Relaxed surfaces of Fe10GaAl5 (I422)

Miller indices refer to the conventional cell with roughly a = 9.2 Å, c = 4.7 Å. A slab's termination, or an adsorbate's site, needn't be the most stable one. Unless it was free, the lattice is the bulk crystal's, which may come from another functional.

A (110) slab with Al2Fe2Ga4 beyond the crystal's formula (Al12Fe22Ga6, net moment 54.1 μB), relaxed in r2SCAN:
40
Lattice="4.6646 0 0 2.3323 6.5807 0 0 0 29.8468" pbc="T T F"
Ga 3.498 1.645 7.011
Ga 3.499 4.935 7.011
Al 1.167 0.99 7.915
Al 5.83 5.591 7.915
Fe 2.308 3.29 8.474
Fe 4.689 3.29 8.474
Fe 3.511 0.917 9.618
Fe 3.486 5.664 9.618
Fe 1.168 1.92 10.322
Fe 5.829 4.66 10.322
Al 3.498 3.29 10.63
Al 0 0 11.692
Ga 2.332 0 11.668
Al 1.166 3.29 12.536
Fe 3.491 2.024 12.739
Fe 3.506 4.557 12.739
Fe 1.178 1.123 13.678
Fe 5.819 5.457 13.678
Al 3.498 1.014 14.923
Fe 2.323 3.29 14.923
Fe 4.674 3.29 14.923
Al 3.498 5.567 14.923
Fe 1.154 1.123 16.169
Fe 5.843 5.457 16.169
Fe 3.506 2.024 17.108
Fe 3.491 4.557 17.108
Al 1.166 3.29 17.311
Ga 0 0 18.179
Al 2.332 0 18.155
Al 3.498 3.29 19.216
Fe 1.164 1.92 19.525
Fe 5.832 4.66 19.525
Fe 3.486 0.917 20.229
Fe 3.511 5.664 20.229
Fe 2.308 3.29 21.373
Fe 4.689 3.29 21.373
Al 1.165 0.99 21.932
Al 5.832 5.591 21.932
Ga 3.499 1.645 22.835
Ga 3.498 4.935 22.835

A (110) slab with Ga4 beyond the crystal's formula (Al20Fe40Ga8, net moment 98 μB), relaxed in r2SCAN:
68
Lattice="4.6646 0 0 0 13.1613 0 0 0 27.3013" pbc="T T F"
Ga 2.332 0 7.116
Al 0 6.581 7.076
Ga 2.332 6.581 7.131
Ga 0 0 7.287
Al 3.475 3.644 7.881
Al 1.19 9.518 7.881
Fe 1.118 2.309 8.005
Fe 3.547 10.853 8.005
Fe 1.154 4.699 8.358
Fe 3.51 8.463 8.358
Fe 3.416 1.451 8.992
Fe 1.248 11.71 8.992
Fe 3.583 5.642 9.259
Fe 1.082 7.52 9.259
Al 1.079 0.993 10.04
Al 3.586 12.169 10.04
Fe 2.342 3.254 10.347
Fe 0.001 3.368 10.314
Fe 4.663 9.793 10.314
Fe 2.322 9.907 10.347
Al 1.287 5.567 10.635
Al 3.378 7.594 10.635
Fe 3.442 0.88 11.522
Fe 1.223 12.282 11.522
Fe 3.597 5.287 11.739
Fe 1.067 7.875 11.739
Fe 1.217 1.922 12.343
Fe 3.447 11.24 12.343
Al 3.561 3.013 12.619
Al 1.104 10.148 12.619
Fe 1.193 4.447 12.765
Fe 3.472 8.714 12.765
Al 0 0 13.651
Ga 2.332 0 13.651
Ga 0 6.581 13.651
Al 2.332 6.581 13.651
Fe 3.472 4.447 14.536
Fe 1.193 8.714 14.536
Al 1.104 3.013 14.682
Al 3.561 10.148 14.682
Fe 3.447 1.922 14.959
Fe 1.217 11.24 14.959
Fe 1.067 5.287 15.562
Fe 3.597 7.875 15.562
Fe 1.223 0.88 15.779
Fe 3.442 12.282 15.779
Al 3.378 5.567 16.666
Al 1.287 7.594 16.666
Fe 2.322 3.254 16.955
Fe 4.663 3.368 16.988
Fe 0.001 9.793 16.988
Fe 2.342 9.907 16.955
Al 3.586 0.993 17.261
Al 1.079 12.169 17.261
Fe 1.082 5.642 18.042
Fe 3.583 7.52 18.042
Fe 1.248 1.451 18.309
Fe 3.416 11.71 18.309
Fe 3.51 4.699 18.943
Fe 1.154 8.463 18.943
Fe 3.547 2.309 19.296
Fe 1.118 10.853 19.296
Al 1.19 3.644 19.42
Al 3.475 9.518 19.42
Ga 0 0 20.015
Ga 2.332 0 20.185
Al 0 6.581 20.225
Ga 2.332 6.581 20.17

A (110) slab with Al4Fe6Ga4 beyond the crystal's formula (Al9Fe16Ga5, net moment 39 μB), relaxed in r2SCAN:
30
Lattice="4.6646 0 0 2.3323 6.5807 0 0 0 25.2532" pbc="T T F"
Ga 3.463 1.911 6.98
Al 1.166 3.29 6.967
Ga 3.534 4.669 6.98
Fe 1.071 1.087 8.059
Fe 5.926 5.494 8.059
Al 3.362 1.03 9.313
Al 3.635 5.551 9.313
Fe 4.67 3.209 9.399
Fe 2.327 3.371 9.399
Fe 1.07 1.081 10.576
Fe 5.927 5.5 10.576
Fe 3.5 1.979 11.516
Fe 3.497 4.602 11.516
Al 1.166 3.29 11.663
Ga 0 0 12.627
Al 2.332 0 12.627
Al 3.498 3.29 13.591
Fe 1.164 1.979 13.737
Fe 5.832 4.602 13.737
Fe 3.595 1.081 14.677
Fe 3.402 5.5 14.677
Al 1.303 1.03 15.941
Fe 4.659 3.209 15.854
Fe 2.338 3.371 15.854
Al 5.694 5.551 15.941
Fe 3.594 1.087 17.194
Fe 3.403 5.494 17.194
Ga 1.201 1.911 18.273
Al 3.498 3.29 18.286
Ga 5.796 4.669 18.273

A (110) slab with Al3Ga5 beyond the crystal's formula (Al13Fe20Ga7, net moment 48.5 μB), relaxed in r2SCAN:
40
Lattice="4.6646 0 0 2.3323 6.5807 0 0 0 29.4777" pbc="T T F"
Ga 5.042 4.41 6.553
Al 2.911 3.106 6.93
Ga 0.659 1.657 7.06
Al 2.364 5.773 7.688
Ga 4.72 6.544 8.378
Fe 3.632 1.975 9.13
Al 1.342 3.243 9.122
Fe 3.67 4.404 9.305
Fe 0.943 0.954 10.163
Fe 6.172 5.469 10.214
Fe 4.713 3.151 11.294
Al 3.311 1.055 11.386
Fe 2.371 3.384 11.511
Al 3.845 5.484 11.527
Fe 1.104 1.065 12.692
Fe 6.126 5.623 12.723
Al 5.615 3.346 13.637
Fe 3.309 2.032 13.682
Fe 3.312 4.569 13.8
Al 4.783 6.396 14.718
Ga 0.119 0.257 14.779
Fe 1.627 2.047 15.729
Fe 6.241 4.573 15.727
Al 3.954 3.315 15.834
Fe 3.722 1.09 16.801
Fe 3.519 5.567 16.753
Al 1.494 1.068 18.033
Fe 2.546 3.398 18.014
Al 5.767 5.526 17.984
Fe 4.863 3.215 18.158
Fe 3.871 1.04 19.288
Fe 3.404 5.505 19.276
Fe 1.316 2.165 20.213
Fe 5.977 4.584 20.265
Al 3.619 3.26 20.378
Ga 2.386 0.014 21.105
Al 4.69 0.806 21.844
Ga 2.963 4.907 22.396
Al 5.242 3.494 22.512
Ga 2.673 2.141 22.95

A (110) slab with Al6Fe2Ga8 beyond the crystal's formula (Al26Fe42Ga12, net moment 102.9 μB), relaxed in r2SCAN:
80
Lattice="4.6646 0 0 0 13.1613 0 0 0 29.4777" pbc="T T F"
Ga 2.75 11.053 6.542
Ga 0.502 1.832 6.795
Al 2.86 3.089 6.917
Al 0.555 9.932 6.902
Fe 0.426 4.274 7.237
Ga 3.096 8.266 7.169
Al 2.623 5.663 7.486
Al 4.595 12.579 7.818
Ga 2.265 0.263 8.189
Ga 0.303 6.582 8.213
Fe 1.344 8.748 9.039
Fe 3.796 1.896 9.196
Al 1.485 3.035 9.19
Al 3.707 9.946 9.16
Fe 3.826 4.32 9.273
Fe 1.369 11.164 9.308
Fe 3.281 7.537 9.942
Fe 1.601 5.374 10.094
Fe 1.004 0.842 10.25
Fe 3.719 12.165 10.231
Al 0.968 7.617 11.183
Fe 2.414 9.746 11.341
Fe 0.156 3.149 11.4
Al 3.898 5.523 11.35
Al 3.342 1.063 11.511
Fe 2.478 3.425 11.525
Fe 0.079 9.945 11.511
Al 1.453 12.077 11.6
Fe 1.458 5.682 12.648
Fe 3.392 7.551 12.615
Fe 3.738 12.018 12.743
Fe 1.098 1.18 12.771
Fe 1.188 8.55 13.472
Fe 3.558 4.609 13.574
Fe 3.576 2.067 13.743
Al 1.204 3.471 13.72
Al 3.495 9.751 13.696
Fe 1.199 11.091 13.785
Ga 0.07 0 14.739
Al 2.401 0 14.739
Al 0.067 6.581 14.739
Ga 2.4 6.581 14.739
Fe 1.199 2.071 15.693
Fe 3.576 11.094 15.735
Al 3.495 3.41 15.782
Al 1.204 9.691 15.758
Fe 3.558 8.552 15.904
Fe 1.188 4.611 16.005
Fe 3.738 1.143 16.735
Fe 1.098 11.981 16.706
Fe 1.458 7.48 16.83
Fe 3.392 5.61 16.862
Al 1.453 1.085 17.877
Fe 0.079 3.217 17.966
Fe 2.478 9.736 17.953
Al 3.342 12.099 17.967
Fe 2.414 3.415 18.137
Al 3.898 7.638 18.127
Fe 0.156 10.013 18.078
Al 0.968 5.544 18.294
Fe 3.719 0.996 19.246
Fe 1.004 12.319 19.228
Fe 1.601 7.788 19.384
Fe 3.281 5.624 19.536
Fe 1.369 1.998 20.169
Fe 3.826 8.841 20.205
Al 3.707 3.215 20.318
Al 1.485 10.126 20.288
Fe 3.796 11.265 20.282
Fe 1.344 4.414 20.438
Ga 0.303 6.579 21.264
Ga 2.265 12.899 21.289
Al 4.595 0.582 21.66
Al 2.623 7.498 21.992
Fe 0.426 8.888 22.241
Ga 3.096 4.895 22.309
Al 0.555 3.229 22.575
Al 2.86 10.072 22.561
Ga 0.502 11.329 22.683
Ga 2.75 2.108 22.936

A (110) slab with Al4Fe10Ga4 beyond the crystal's formula (Al9Fe20Ga5, net moment 48.4 μB), relaxed in r2SCAN:
34
Lattice="4.6646 0 0 2.3323 6.5807 0 0 0 27.3013" pbc="T T F"
Ga 0 0 7.099
Ga 2.332 0 7.07
Al 3.498 3.29 7.917
Fe 1.163 2.065 8.196
Fe 5.834 4.516 8.196
Fe 3.471 1.169 9.129
Fe 3.526 5.412 9.129
Fe 2.338 3.266 10.326
Fe 4.659 3.315 10.326
Al 1.12 1.007 10.364
Al 5.877 5.574 10.364
Fe 3.46 1.084 11.647
Fe 3.537 5.497 11.647
Fe 1.18 2.02 12.573
Al 3.498 3.29 12.612
Fe 5.817 4.561 12.573
Al 0 0 13.651
Ga 2.332 0 13.651
Fe 3.485 2.02 14.728
Al 1.166 3.29 14.689
Fe 3.512 4.561 14.728
Fe 1.205 1.084 15.655
Fe 5.792 5.497 15.655
Al 3.544 1.007 16.938
Al 3.453 5.574 16.938
Fe 2.327 3.266 16.976
Fe 4.67 3.315 16.976
Fe 1.194 1.169 18.172
Fe 5.803 5.412 18.172
Fe 3.502 2.065 19.106
Fe 3.495 4.516 19.106
Al 1.166 3.29 19.384
Ga 0 0 20.202
Ga 2.332 0 20.232

A (110) slab with AlGa beyond the crystal's formula (Al11Fe20Ga3, net moment 48.4 μB), relaxed in r2SCAN:
34
Lattice="4.6646 0 0 2.3323 6.5807 0 0 0 27.3013" pbc="T T F"
Ga 0 0 7.058
Al 2.332 0 7.141
Al 3.498 3.29 7.91
Fe 1.158 2.071 8.193
Fe 5.839 4.51 8.193
Fe 3.499 1.175 9.127
Fe 3.498 5.406 9.127
Fe 2.338 3.29 10.33
Fe 4.659 3.291 10.33
Al 1.162 1.003 10.351
Al 5.834 5.578 10.351
Fe 3.489 1.081 11.648
Fe 3.508 5.499 11.648
Fe 1.171 2.018 12.564
Al 3.498 3.29 12.619
Fe 5.826 4.563 12.564
Al 0 0 13.651
Ga 2.332 0 13.651
Fe 3.494 2.018 14.737
Al 1.166 3.29 14.682
Fe 3.503 4.563 14.737
Fe 1.176 1.081 15.653
Fe 5.821 5.499 15.653
Al 3.502 1.003 16.95
Fe 2.327 3.29 16.971
Fe 4.67 3.291 16.971
Al 3.495 5.578 16.95
Fe 1.165 1.175 18.174
Fe 5.832 5.406 18.174
Fe 3.506 2.071 19.109
Fe 3.49 4.51 19.109
Al 1.166 3.29 19.391
Ga 0 0 20.244
Al 2.332 0 20.16

A (110) slab with Al4 beyond the crystal's formula (Al24Fe40Ga4, net moment 97.9 μB), relaxed in r2SCAN:
68
Lattice="4.6646 0 0 0 13.1613 0 0 0 27.3013" pbc="T T F"
Al 2.332 0 7.014
Al 0 0 7.252
Al 0 6.581 7.264
Ga 2.332 6.581 7.254
Al 3.578 2.87 7.864
Al 1.087 10.291 7.864
Fe 1.246 4.233 7.98
Fe 3.418 8.929 7.98
Fe 1.231 1.861 8.376
Fe 3.434 11.3 8.376
Fe 3.562 5.064 8.976
Fe 1.103 8.098 8.976
Fe 3.387 0.914 9.285
Fe 1.278 12.248 9.285
Al 1.23 5.611 9.97
Al 3.435 7.55 9.97
Fe 2.333 3.207 10.315
Fe 2.332 9.954 10.315
Fe 4.659 3.332 10.364
Fe 0.005 9.829 10.364
Al 1.019 1.016 10.658
Al 3.646 12.146 10.658
Fe 3.533 5.714 11.497
Fe 1.131 7.447 11.497
Fe 3.385 1.313 11.756
Fe 1.28 11.849 11.756
Fe 1.112 4.68 12.298
Fe 3.553 8.481 12.298
Al 3.432 3.6 12.632
Al 1.232 9.562 12.632
Fe 1.137 2.148 12.773
Fe 3.528 11.014 12.773
Al 0 0 13.651
Ga 2.332 0 13.651
Ga 0 6.581 13.651
Al 2.332 6.581 13.651
Fe 3.528 2.148 14.528
Fe 1.137 11.014 14.528
Al 1.232 3.6 14.669
Al 3.432 9.562 14.669
Fe 3.553 4.68 15.004
Fe 1.112 8.481 15.004
Fe 1.28 1.313 15.546
Fe 3.385 11.849 15.546
Fe 1.131 5.714 15.805
Fe 3.533 7.447 15.805
Al 3.646 1.016 16.643
Al 1.019 12.146 16.643
Fe 0.005 3.332 16.937
Fe 4.659 9.829 16.937
Fe 2.332 3.207 16.987
Fe 2.333 9.954 16.987
Al 3.435 5.611 17.331
Al 1.23 7.55 17.331
Fe 1.278 0.914 18.016
Fe 3.387 12.248 18.016
Fe 1.103 5.064 18.326
Fe 3.562 8.098 18.326
Fe 3.434 1.861 18.926
Fe 1.231 11.3 18.926
Fe 3.418 4.233 19.322
Fe 1.246 8.929 19.322
Al 1.087 2.87 19.437
Al 3.578 10.291 19.437
Al 0 0 20.049
Al 0 6.581 20.037
Ga 2.332 6.581 20.047
Al 2.332 0 20.287

A (110) slab with Al4 beyond the crystal's formula (Al14Fe20Ga2, net moment 47.1 μB), relaxed in r2SCAN:
36
Lattice="4.6646 0 0 2.3323 6.5807 0 0 0 27.3013" pbc="T T F"
Al 1.191 1.014 6.876
Al 6.063 5.579 6.881
Al 4.533 3.333 7.006
Fe 2.183 3.268 7.452
Fe 3.617 5.52 8.204
Fe 3.396 1.062 8.254
Fe 1.179 1.928 9.22
Fe 5.821 4.606 9.178
Al 3.535 3.307 9.425
Al 2.339 6.56 10.28
Ga 4.67 6.517 10.369
Al 5.807 3.281 11.317
Fe 3.464 1.982 11.452
Fe 3.475 4.557 11.519
Fe 1.173 1.068 12.339
Fe 5.856 5.472 12.373
Al 3.516 1.006 13.628
Fe 2.312 3.29 13.651
Fe 4.662 3.29 13.651
Al 3.516 5.574 13.674
Fe 1.191 1.109 14.928
Fe 5.837 5.513 14.962
Fe 3.475 2.023 15.782
Fe 3.464 4.599 15.85
Al 5.807 3.299 15.984
Ga 4.67 0.064 16.932
Al 2.339 0.021 17.021
Al 3.535 3.273 17.877
Fe 1.156 1.975 18.123
Fe 5.843 4.653 18.081
Fe 3.396 5.519 19.048
Fe 3.617 1.061 19.097
Fe 2.183 3.313 19.849
Al 4.533 3.248 20.296
Al 1.398 1.002 20.42
Al 5.855 5.567 20.425

A (110) slab with Al12Fe2Ga2 beyond the crystal's formula (Al32Fe42Ga6, net moment 102.2 μB), relaxed in r2SCAN:
80
Lattice="4.6646 0 0 0 13.1613 0 0 0 29.4777" pbc="T T F"
Al 0.495 2.15 6.828
Al 2.831 3.465 6.79
Al 0.43 9.855 6.992
Al 2.665 8.55 7.129
Al 2.786 11.377 7.229
Ga 2.683 0.766 7.289
Fe 0.346 4.552 7.264
Al 2.518 5.879 7.749
Ga 0.18 6.977 7.855
Al 0.317 13.024 8.299
Fe 3.868 2.188 9.063
Al 1.533 3.401 9.138
Fe 1.262 10.905 9.142
Al 3.643 9.83 9.292
Fe 3.868 4.58 9.397
Fe 1.298 8.562 9.398
Fe 3.187 12.196 9.957
Fe 1.71 1.127 10.078
Fe 1.401 5.703 10.123
Fe 3.434 7.455 10.073
Al 3.99 1.095 11.198
Al 0.924 12.088 11.18
Fe 0.291 3.409 11.399
Fe 2.302 9.857 11.449
Fe 2.611 3.236 11.496
Al 3.665 5.586 11.615
Al 1.11 7.588 11.616
Fe 4.636 9.832 11.578
Fe 1.466 0.862 12.602
Fe 3.359 12.285 12.552
Fe 1.309 5.34 12.773
Fe 3.482 7.829 12.786
Fe 3.63 1.944 13.458
Fe 1.122 11.213 13.469
Al 1.285 3.06 13.709
Al 3.434 10.11 13.75
Fe 3.599 4.478 13.769
Fe 1.169 8.678 13.794
Ga 0.061 0 14.739
Al 2.395 0 14.739
Al 0.055 6.581 14.739
Ga 2.389 6.581 14.739
Al 3.434 3.052 15.728
Fe 1.169 4.483 15.684
Fe 3.599 8.683 15.709
Al 1.285 10.102 15.769
Fe 1.122 1.948 16.009
Fe 3.63 11.217 16.02
Fe 3.482 5.332 16.692
Fe 1.309 7.821 16.704
Fe 3.359 0.876 16.926
Fe 1.466 12.3 16.876
Fe 4.636 3.329 17.9
Al 1.11 5.573 17.862
Al 3.665 7.576 17.863
Fe 2.302 3.304 18.029
Fe 2.611 9.925 17.981
Fe 0.291 9.753 18.079
Al 0.924 1.073 18.297
Al 3.99 12.067 18.28
Fe 3.434 5.706 19.405
Fe 1.401 7.458 19.355
Fe 1.71 12.034 19.4
Fe 3.187 0.966 19.521
Fe 1.298 4.599 20.079
Fe 3.868 8.581 20.081
Al 3.643 3.331 20.186
Fe 1.262 2.256 20.335
Al 1.533 9.76 20.339
Fe 3.868 10.973 20.414
Al 0.317 0.137 21.179
Ga 0.18 6.184 21.623
Al 2.518 7.283 21.729
Al 2.786 1.784 22.249
Fe 0.346 8.609 22.214
Ga 2.683 12.395 22.189
Al 2.665 4.611 22.348
Al 0.43 3.307 22.486
Al 0.495 11.012 22.65
Al 2.831 9.696 22.688

A (110) slab with H added as an adsorbate (Al40Fe80Ga8H, net moment 176.2 μB), relaxed in RPBE with the first 88 atoms held:
129
Lattice="9.4447 0 0 0 13.2261 0 0 0 27.3661" pbc="T T F"
Ga 0 0 6.189
Ga 4.722 0 6.189
Al 0 6.613 6.341
Al 4.722 6.613 6.341
Al 3.404 3.297 6.672
Al 8.127 3.297 6.672
Al 1.318 9.929 6.672
Al 6.04 9.929 6.672
Fe 1.055 2.1 6.961
Fe 5.777 2.1 6.961
Fe 1.032 4.436 6.962
Fe 5.754 4.436 6.962
Fe 3.691 8.79 6.962
Fe 8.413 8.79 6.962
Fe 3.667 11.126 6.961
Fe 8.39 11.126 6.961
Fe 3.162 1.1 7.903
Fe 7.885 1.1 7.903
Fe 3.115 5.482 7.897
Fe 7.838 5.482 7.897
Fe 1.607 7.744 7.897
Fe 6.329 7.744 7.897
Fe 1.56 12.127 7.903
Fe 6.282 12.127 7.903
Fe 2.15 3.302 9.12
Fe 4.488 3.3 9.058
Fe 6.872 3.302 9.12
Fe 9.21 3.3 9.058
Al 0.844 5.567 9.117
Al 5.566 5.567 9.117
Al 3.878 7.66 9.117
Al 8.601 7.66 9.117
Fe 0.234 9.926 9.058
Fe 2.573 9.924 9.12
Fe 4.957 9.926 9.058
Fe 7.295 9.924 9.12
Al 0.861 1.046 9.154
Al 5.583 1.046 9.154
Al 3.862 12.18 9.154
Al 8.584 12.18 9.154
Fe 3.241 1.048 10.399
Fe 7.963 1.048 10.399
Fe 3.236 5.577 10.394
Fe 7.958 5.577 10.394
Fe 1.486 7.649 10.394
Fe 6.209 7.649 10.394
Fe 1.481 12.178 10.399
Fe 6.204 12.178 10.399
Fe 1.158 2.051 11.377
Fe 5.88 2.051 11.377
Al 3.522 3.306 11.363
Al 8.244 3.306 11.363
Fe 1.159 4.576 11.366
Fe 5.882 4.576 11.366
Fe 3.563 8.65 11.366
Fe 8.285 8.65 11.366
Al 1.2 9.92 11.363
Al 5.923 9.92 11.363
Fe 3.564 11.175 11.377
Fe 8.287 11.175 11.377
Al 0 0 12.227
Al 4.722 0 12.227
Ga 0 6.613 12.232
Ga 4.722 6.613 12.232
Ga 2.361 0 12.634
Ga 7.084 0 12.634
Al 2.361 6.613 12.639
Al 7.084 6.613 12.639
Fe 3.52 2.037 13.5
Fe 8.243 2.037 13.5
Al 1.161 3.307 13.503
Al 5.883 3.307 13.503
Fe 3.519 4.562 13.489
Fe 8.242 4.562 13.489
Fe 1.203 8.664 13.489
Fe 5.925 8.664 13.489
Al 3.562 9.92 13.503
Al 8.284 9.92 13.503
Fe 1.202 11.189 13.5
Fe 5.924 11.189 13.5
Fe 0.875 1.036 14.472
Fe 5.597 1.036 14.472
Fe 0.88 5.565 14.467
Fe 5.602 5.565 14.467
Fe 3.842 7.661 14.467
Fe 8.565 7.661 14.467
Fe 3.847 12.19 14.472
Fe 8.57 12.19 14.472
Al 3.196 1.044 15.747
Al 7.925 1.045 15.749
Fe 4.503 3.308 15.743
Fe 9.226 3.308 15.747
Al 3.219 5.57 15.712
Al 7.94 5.564 15.708
Al 1.497 7.666 15.731
Al 6.222 7.658 15.714
Fe 4.939 9.917 15.733
Fe 2.118 3.315 15.815
Fe 6.84 3.311 15.812
Fe 0.215 9.916 15.751
Fe 2.604 9.912 15.8
Fe 7.321 9.91 15.805
Al 1.512 12.173 15.766
Al 6.241 12.178 15.752
Fe 3.915 7.731 16.949
Fe 3.959 12.074 16.945
Fe 0.748 1.121 16.992
Fe 5.463 1.123 16.974
Fe 0.79 5.518 16.972
Fe 5.516 5.515 16.971
Fe 8.639 7.708 16.958
Fe 8.677 12.086 16.963
Fe 3.372 2.165 17.909
Fe 8.102 2.181 17.902
Fe 3.407 4.499 17.9
Fe 8.122 4.516 17.905
Fe 6 8.717 17.908
Fe 1.314 11.044 17.935
Fe 6.031 11.053 17.915
Fe 1.294 8.703 17.953
Al 1.028 3.318 18.195
Al 5.75 3.309 18.192
Al 3.664 9.914 18.192
Al 8.375 9.904 18.179
Al 2.386 13.195 18.528
Al 7.089 13.222 18.515
Ga 2.389 6.606 18.672
Ga 7.082 6.632 18.673
H 1.846 9.894 19.145

A (110) slab with H added as an adsorbate (Al40Fe80Ga8H, net moment 175.7 μB), relaxed in RPBE with the first 88 atoms held:
129
Lattice="9.4447 0 0 0 13.2261 0 0 0 27.3661" pbc="T T F"
Ga 0 0 6.189
Ga 4.722 0 6.189
Al 0 6.613 6.341
Al 4.722 6.613 6.341
Al 3.404 3.297 6.672
Al 8.127 3.297 6.672
Al 1.318 9.929 6.672
Al 6.04 9.929 6.672
Fe 1.055 2.1 6.961
Fe 5.777 2.1 6.961
Fe 1.032 4.436 6.962
Fe 5.754 4.436 6.962
Fe 3.691 8.79 6.962
Fe 8.413 8.79 6.962
Fe 3.667 11.126 6.961
Fe 8.39 11.126 6.961
Fe 3.162 1.1 7.903
Fe 7.885 1.1 7.903
Fe 3.115 5.482 7.897
Fe 7.838 5.482 7.897
Fe 1.607 7.744 7.897
Fe 6.329 7.744 7.897
Fe 1.56 12.127 7.903
Fe 6.282 12.127 7.903
Fe 2.15 3.302 9.12
Fe 4.488 3.3 9.058
Fe 6.872 3.302 9.12
Fe 9.21 3.3 9.058
Al 0.844 5.567 9.117
Al 5.566 5.567 9.117
Al 3.878 7.66 9.117
Al 8.601 7.66 9.117
Fe 0.234 9.926 9.058
Fe 2.573 9.924 9.12
Fe 4.957 9.926 9.058
Fe 7.295 9.924 9.12
Al 0.861 1.046 9.154
Al 5.583 1.046 9.154
Al 3.862 12.18 9.154
Al 8.584 12.18 9.154
Fe 3.241 1.048 10.399
Fe 7.963 1.048 10.399
Fe 3.236 5.577 10.394
Fe 7.958 5.577 10.394
Fe 1.486 7.649 10.394
Fe 6.209 7.649 10.394
Fe 1.481 12.178 10.399
Fe 6.204 12.178 10.399
Fe 1.158 2.051 11.377
Fe 5.88 2.051 11.377
Al 3.522 3.306 11.363
Al 8.244 3.306 11.363
Fe 1.159 4.576 11.366
Fe 5.882 4.576 11.366
Fe 3.563 8.65 11.366
Fe 8.285 8.65 11.366
Al 1.2 9.92 11.363
Al 5.923 9.92 11.363
Fe 3.564 11.175 11.377
Fe 8.287 11.175 11.377
Al 0 0 12.227
Al 4.722 0 12.227
Ga 0 6.613 12.232
Ga 4.722 6.613 12.232
Ga 2.361 0 12.634
Ga 7.084 0 12.634
Al 2.361 6.613 12.639
Al 7.084 6.613 12.639
Fe 3.52 2.037 13.5
Fe 8.243 2.037 13.5
Al 1.161 3.307 13.503
Al 5.883 3.307 13.503
Fe 3.519 4.562 13.489
Fe 8.242 4.562 13.489
Fe 1.203 8.664 13.489
Fe 5.925 8.664 13.489
Al 3.562 9.92 13.503
Al 8.284 9.92 13.503
Fe 1.202 11.189 13.5
Fe 5.924 11.189 13.5
Fe 0.875 1.036 14.472
Fe 5.597 1.036 14.472
Fe 0.88 5.565 14.467
Fe 5.602 5.565 14.467
Fe 3.842 7.661 14.467
Fe 8.565 7.661 14.467
Fe 3.847 12.19 14.472
Fe 8.57 12.19 14.472
Al 3.202 1.055 15.731
Al 7.938 1.054 15.747
Fe 9.224 3.324 15.744
Al 3.224 5.571 15.719
Al 7.936 5.573 15.71
Al 1.501 7.661 15.708
Al 6.217 7.663 15.717
Fe 0.213 9.911 15.739
Fe 4.938 9.93 15.741
Al 6.249 12.185 15.738
Fe 2.115 3.324 15.817
Fe 4.499 3.303 15.754
Fe 6.841 3.318 15.811
Fe 2.597 9.919 15.826
Fe 7.325 9.916 15.818
Al 1.515 12.179 15.777
Fe 5.48 1.14 16.939
Fe 0.797 1.19 16.937
Fe 0.776 5.522 16.961
Fe 5.518 5.508 16.978
Fe 3.92 7.743 16.964
Fe 8.646 7.727 16.965
Fe 8.67 12.103 16.972
Fe 3.992 12.156 16.98
Fe 3.358 2.083 17.942
Fe 8.129 2.168 17.903
Fe 3.411 4.451 17.885
Fe 8.116 4.508 17.904
Fe 1.336 8.709 17.904
Fe 6.047 8.732 17.908
Fe 1.35 11.013 17.929
Fe 6.068 11.064 17.894
Al 1.038 3.336 18.212
Al 5.755 3.296 18.191
Al 8.43 9.921 18.206
Al 3.707 9.951 18.187
Al 7.042 0.024 18.528
Ga 2.384 6.571 18.644
Al 2.265 13.145 18.557
Ga 7.09 6.626 18.669
H 1.433 11.789 19.402
